Computed properties of FeCuAs2O6 (R3)

FeCuAs2O6 was modelled from FeCuBi2O6 (R3; itself a constructed crystal) by replacing Bi by As.

The geometry is from PBEsol (VASP, 520 eV cutoff) under symmetry constraints. Values from the machine-learned potential PET-OMat-S follow a separate relaxation.

Computing times, on virtual CPUs of a shared Intel Xeon server
Method | k-points | One run
PBEsol (VASP) | 8×8×8 | 4.1 min on 4 CPUs
HLE17 (VASP) | 8×8×8 | 18 min on 8 CPUs
HSE06 (VASP) | 4×4×4 | 39 min on 16 CPUs
PET-OMat-S | n/a | under 1 s on 1 CPU
One run is the wall time to compute the 10-atom cell from scratch, at fixed geometry with those k-points, plus any analysis of its bands, orbitals and charges, which differs between methods.

The spins were started parallel, and another order may lie lower.

The crystal is trigonal (R3). Its primitive cell in JSON:
{"lattice_angstrom": [[2.6816, 1.5482, 4.6548], [-2.6816, 1.5482, 4.6548], [0.0, -3.0964, 4.6548]], "species": ["O", "O", "O", "O", "O", "O", "Fe", "Cu", "As", "As"], "fractional": [[0.5867, 0.9607, 0.0965], [0.9607, 0.0965, 0.5867], [0.0965, 0.5867, 0.9607], [0.501, 0.0692, 0.5962], [0.0692, 0.5962, 0.501], [0.5962, 0.501, 0.0692], [0.7857, 0.7857, 0.7857], [0.2752, 0.2752, 0.2752], [0.9689, 0.9689, 0.9689], [0.4697, 0.4697, 0.4697]]}

Property | PBEsol | PET-OMat-S
Band gap (eV) | 0.06 | n/a
Formation energy (eV/atom) | −1.024 | n/a
Spin moment per atom (μB) | 0.30 | n/a
Volume per atom (Å³) | 11.60 | 13.08

The PBEsol gap is so narrow that the bands may be crossed or inverted. PBEsol+DMFT in the program w2dynamics has no result, as its moments came out too far above those with which the cell was relaxed.

At 0 K, PET-OMat-S finds no imaginary vibration in a supercell of 80 atoms.